Relaxed structures from a DFT study of the etch step (*Si)SiCl3 + *Si-Cl → *Si-*Si + SiCl4(g) (SiCl4 leaving, with a neighbour's Cl; once the site has reacted with 2 Cl2) on Si(100)-(2×1), with one Cl on each dimer atom

They can include metastable forms and reference structures, such as a clean host or a free molecule. Learned potentials proposed many of the starting structures, and made any amorphous part.

A slab (Cl8H16Si55), relaxed in r2SCAN+rVV10 with the first 32 atoms held:
79
Lattice="10.8715 0 0 0 10.8715 0 0 0 27.5" pbc="T T F"
H 0.805 0.805 6.004
H 6.24 0.804 6
H 1.913 1.913 6.004
H 7.35 1.914 6
H 3.523 3.523 6.004
H 8.958 3.522 6
H 4.63 4.63 6.004
H 10.068 4.632 6
H 0.804 6.24 6
H 6.241 6.241 6.004
H 7.348 7.348 6.004
H 1.914 7.35 6
H 3.522 8.958 6
H 8.959 8.959 6.004
H 4.632 10.068 6
H 10.066 10.066 6.004
Si 0 0 6.927
Si 5.436 0 6.927
Si 2.718 2.718 6.927
Si 8.154 2.718 6.927
Si 0 5.436 6.927
Si 5.436 5.436 6.927
Si 2.718 8.154 6.927
Si 8.154 8.154 6.927
Si 4.077 1.359 8.286
Si 9.513 1.359 8.286
Si 1.359 4.077 8.286
Si 6.795 4.077 8.286
Si 4.077 6.795 8.286
Si 9.513 6.795 8.286
Si 1.359 9.513 8.286
Si 6.795 9.513 8.286
Si 8.136 0.019 9.643
Si 5.483 2.671 9.626
Si 10.862 2.734 9.64
Si 2.686 5.468 9.634
Si 5.419 8.163 9.64
Si 10.866 8.16 9.633
Si 8.167 5.414 9.664
Si 2.74 10.858 9.664
Si 4.095 4.058 10.851
Si 1.37 1.391 10.961
Si 1.326 6.829 11.037
Si 6.763 6.784 10.961
Si 9.498 9.528 10.954
Si 6.813 1.341 11.086
Si 9.532 4.059 11.072
Si 4.095 9.494 11.072
Si 10.868 0.033 12.272
Si 2.764 2.792 12.256
Si 5.362 5.39 12.255
Si 8.121 8.158 12.271
Si 0.018 5.445 12.445
Si 2.709 8.137 12.445
Si 8.193 2.691 12.477
Si 5.463 10.833 12.478
Si 4.03 1.408 13.678
Si 6.746 4.124 13.677
Si 1.684 4.311 13.692
Si 3.842 6.47 13.692
Si 9.426 6.83 13.701
Si 1.325 9.6 13.702
Si 9.645 1.344 13.809
Si 6.81 9.38 13.809
Si 2.235 0.557 14.921
Si 0.668 2.424 14.919
Si 7.597 5.919 14.92
Si 5.73 7.486 14.918
Si 10.444 8.582 14.877
Si 5.323 2.832 15.01
Si 8.743 10.282 15.009
Cl 4.15 4.005 16.245
Cl 6.466 1.69 16.269
Cl 0.198 7.955 16.742
Cl 2.757 0.09 16.859
Cl 0.15 2.844 16.87
Cl 8.065 5.397 16.858
Cl 5.31 8.003 16.869
Cl 8.585 10.438 17.064

A slab (Cl8H16Si55), relaxed in r2SCAN+rVV10 with the first 32 atoms held:
79
Lattice="10.8715 0 0 0 10.8715 0 0 0 27.5" pbc="T T F"
H 0.805 0.805 6.004
H 6.24 0.804 6
H 1.913 1.913 6.004
H 7.35 1.914 6
H 3.523 3.523 6.004
H 8.958 3.522 6
H 4.63 4.63 6.004
H 10.068 4.632 6
H 0.804 6.24 6
H 6.241 6.241 6.004
H 1.914 7.35 6
H 7.348 7.348 6.004
H 3.522 8.958 6
H 8.959 8.959 6.004
H 4.632 10.068 6
H 10.066 10.066 6.004
Si 0 0 6.927
Si 5.436 0 6.927
Si 2.718 2.718 6.927
Si 8.154 2.718 6.927
Si 0 5.436 6.927
Si 5.436 5.436 6.927
Si 2.718 8.154 6.927
Si 8.154 8.154 6.927
Si 4.077 1.359 8.286
Si 9.513 1.359 8.286
Si 1.359 4.077 8.286
Si 6.795 4.077 8.286
Si 4.077 6.795 8.286
Si 9.513 6.795 8.286
Si 1.359 9.513 8.286
Si 6.795 9.513 8.286
Si 8.13 0.022 9.646
Si 5.455 2.692 9.645
Si 10.863 2.732 9.639
Si 8.169 5.416 9.628
Si 2.696 5.456 9.643
Si 0.021 8.129 9.643
Si 5.415 8.169 9.641
Si 2.731 0.002 9.654
Si 4.08 4.079 10.924
Si 6.794 6.784 10.923
Si 9.512 9.51 10.924
Si 1.374 1.399 10.974
Si 9.496 4.057 11.032
Si 6.782 1.35 11.085
Si 1.354 6.785 11.078
Si 4.072 9.512 11.057
Si 5.446 5.41 12.25
Si 8.14 8.156 12.246
Si 0.009 10.864 12.246
Si 2.742 2.787 12.324
Si 10.815 5.423 12.426
Si 8.167 2.705 12.455
Si 2.725 8.154 12.455
Si 5.419 10.853 12.478
Si 4.227 6.794 13.638
Si 9.545 1.245 13.717
Si 1.267 3.987 13.738
Si 6.764 4.135 13.716
Si 9.434 6.849 13.709
Si 6.845 9.434 13.743
Si 1.307 9.567 13.719
Si 4.009 1.416 13.752
Si 0.438 2.151 14.948
Si 7.652 5.938 14.943
Si 10.39 8.623 14.917
Si 8.665 10.315 14.944
Si 2.198 0.494 14.952
Si 5.148 3.04 14.975
Si 5.938 7.635 14.955
Cl 2.064 5.202 15.249
Cl 5.808 2.391 16.808
Cl 0.032 8.116 16.846
Cl 2.692 0.017 16.893
Cl 10.825 2.682 16.874
Cl 8.158 5.436 16.874
Cl 5.388 8.116 16.881
Cl 8.261 10.737 16.917

A slab (Cl8H16Si55), relaxed in r2SCAN+rVV10 with the first 32 atoms held:
79
Lattice="10.8715 0 0 0 10.8715 0 0 0 27.5" pbc="T T F"
H 0.805 0.805 6.004
H 6.24 0.804 6
H 1.913 1.913 6.004
H 7.35 1.914 6
H 3.523 3.523 6.004
H 8.958 3.522 6
H 4.63 4.63 6.004
H 10.068 4.632 6
H 0.804 6.24 6
H 6.241 6.241 6.004
H 1.914 7.35 6
H 7.348 7.348 6.004
H 3.522 8.958 6
H 8.959 8.959 6.004
H 4.632 10.068 6
H 10.066 10.066 6.004
Si 0 0 6.927
Si 5.436 0 6.927
Si 2.718 2.718 6.927
Si 8.154 2.718 6.927
Si 0 5.436 6.927
Si 5.436 5.436 6.927
Si 2.718 8.154 6.927
Si 8.154 8.154 6.927
Si 4.077 1.359 8.286
Si 9.513 1.359 8.286
Si 1.359 4.077 8.286
Si 6.795 4.077 8.286
Si 4.077 6.795 8.286
Si 9.513 6.795 8.286
Si 1.359 9.513 8.286
Si 6.795 9.513 8.286
Si 8.137 0.017 9.647
Si 5.451 2.684 9.64
Si 10.852 2.733 9.632
Si 8.174 5.416 9.601
Si 2.703 5.458 9.639
Si 0.029 8.124 9.649
Si 5.394 8.214 9.646
Si 2.737 10.847 9.691
Si 6.849 6.859 10.839
Si 4.103 4.095 10.913
Si 9.536 9.523 10.927
Si 1.366 1.409 10.965
Si 9.462 4.046 11.017
Si 6.767 1.327 11.077
Si 1.363 6.773 11.087
Si 4.052 9.475 11.178
Si 5.591 5.433 12.113
Si 8.138 8.196 12.241
Si 2.68 2.855 12.298
Si 0.064 10.833 12.257
Si 8.169 2.652 12.443
Si 10.765 5.436 12.382
Si 5.383 0.066 12.551
Si 2.772 7.965 12.6
Si 6.857 4.189 13.646
Si 9.528 1.175 13.698
Si 1.142 4.001 13.738
Si 9.477 6.916 13.692
Si 6.761 9.387 13.748
Si 4.006 1.663 13.789
Si 4.251 6.311 13.764
Si 1.39 9.561 13.765
Si 4.783 3.824 14.667
Si 0.391 2.115 14.949
Si 7.746 5.945 14.916
Si 5.915 7.496 14.937
Si 10.408 8.681 14.946
Si 8.592 10.282 14.941
Si 2.251 0.573 14.953
Cl 1.68 5.296 15.31
Cl 4.741 3.779 16.728
Cl 8.268 5.348 16.816
Cl 2.754 0.096 16.893
Cl 10.795 2.615 16.885
Cl 5.382 7.995 16.866
Cl 10.844 8.172 16.893
Cl 8.108 10.853 16.861
